Relaxed crystal structures

BaUO2F4 (C2/m), relaxed in r2SCAN:
{"group": "C2/m", "cell": {"a": 6.297, "b": 7.509, "c": 5.583, "beta": 97.98}, "sites": [["Ba", "2d", 0, 0.5, 0.5], ["U", "2a", 0, 0, 0], ["O", "4i", 0.27, 0, 0.925], ["F", "8j", 0.1166, 0.1855, 0.2958]]}

BaUO2F4 (P-1), relaxed in r2SCAN:
{"group": "P-1", "cell": {"a": 4.686, "b": 4.879, "c": 5.539, "alpha": 93.13, "beta": 94.16, "gamma": 101.24}, "sites": [["Ba", "1a", 0, 0, 0], ["U", "1h", 0.5, 0.5, 0.5], ["O", "2i", 0.163, 0.2886, 0.5784], ["F", "2i", 0.2645, 0.5552, 0.1514], ["F", "2i", 0.4495, 0.8686, 0.7375]]}

Ba2UO2Br2F4 (I4/mmm), relaxed in r2SCAN:
{"group": "I4/mmm", "cell": {"a": 6.019, "c": 13.062}, "sites": [["Ba", "4e", 0, 0, 0.3538], ["U", "2a", 0, 0, 0], ["O", "4e", 0, 0, 0.1373], ["F", "8h", 0.2633, 0.2633, 0], ["Br", "4d", 0, 0.5, 0.25]]}

BaUO2F4 (I-4), relaxed in r2SCAN:
{"group": "I-4", "cell": {"a": 6.036, "c": 9.558}, "sites": [["Ba", "2c", 0, 0.5, 0.25], ["U", "2a", 0, 0, 0], ["O", "4e", 0, 0, 0.1918], ["F", "8g", 0.3228, 0.1561, -0.0184]]}

Ba2UO2Cl2F4 (C2/m), relaxed in r2SCAN:
{"group": "C2/m", "cell": {"a": 6.661, "b": 17.428, "c": 4.529, "beta": 123.46}, "sites": [["Ba", "4g", 0, 0.3545, 0], ["U", "2a", 0, 0, 0], ["O", "4i", 0.1961, 0, 0.8343], ["Cl", "4h", 0, 0.2274, 0.5], ["F", "8j", 0.2466, 0.0923, 0.3314]]}

Ba2UO2Br2F4 (C2/m), relaxed in r2SCAN:
{"group": "C2/m", "cell": {"a": 6.869, "b": 17.621, "c": 4.606, "beta": 123.41}, "sites": [["Ba", "4g", 0, 0.3615, 0], ["U", "2a", 0, 0, 0], ["O", "4i", 0.1867, 0, 0.831], ["Br", "4h", 0, 0.2246, 0.5], ["F", "8j", 0.2504, 0.0882, 0.337]]}

Ba2SrUO6 (R-3), relaxed in PBEsol:
{"group": "R-3", "cell": {"a": 6.291, "c": 14.923}, "sites": [["Ba", "6c", 0, 0, 0.2449], ["Sr", "3b", 0, 0, 0.5], ["U", "3a", 0, 0, 0], ["O", "18f", 0.2332, 0.2974, 0.0801]]}

Ba2UO2F6 (P-1), relaxed in r2SCAN:
{"group": "P-1", "cell": {"a": 4.445, "b": 4.745, "c": 9.044, "alpha": 78.98, "beta": 77.42, "gamma": 99.97}, "sites": [["Ba", "2i", 0.3062, 0.3335, 0.3355], ["U", "1a", 0, 0, 0], ["O", "2i", 0.6069, 0.7674, 0.0544], ["F", "2i", 0.039, 0.8176, 0.2396], ["F", "2i", 0.8589, 0.3022, 0.1489], ["F", "2i", 0.7188, 0.2528, 0.5031]]}

Ba2UO2I2F4 (I4/mmm), relaxed in r2SCAN:
{"group": "I4/mmm", "cell": {"a": 6.195, "c": 13.388}, "sites": [["Ba", "4e", 0, 0, 0.3627], ["U", "2a", 0, 0, 0], ["O", "4e", 0, 0, 0.1334], ["F", "8h", 0.2594, 0.2594, 0], ["I", "4d", 0, 0.5, 0.25]]}
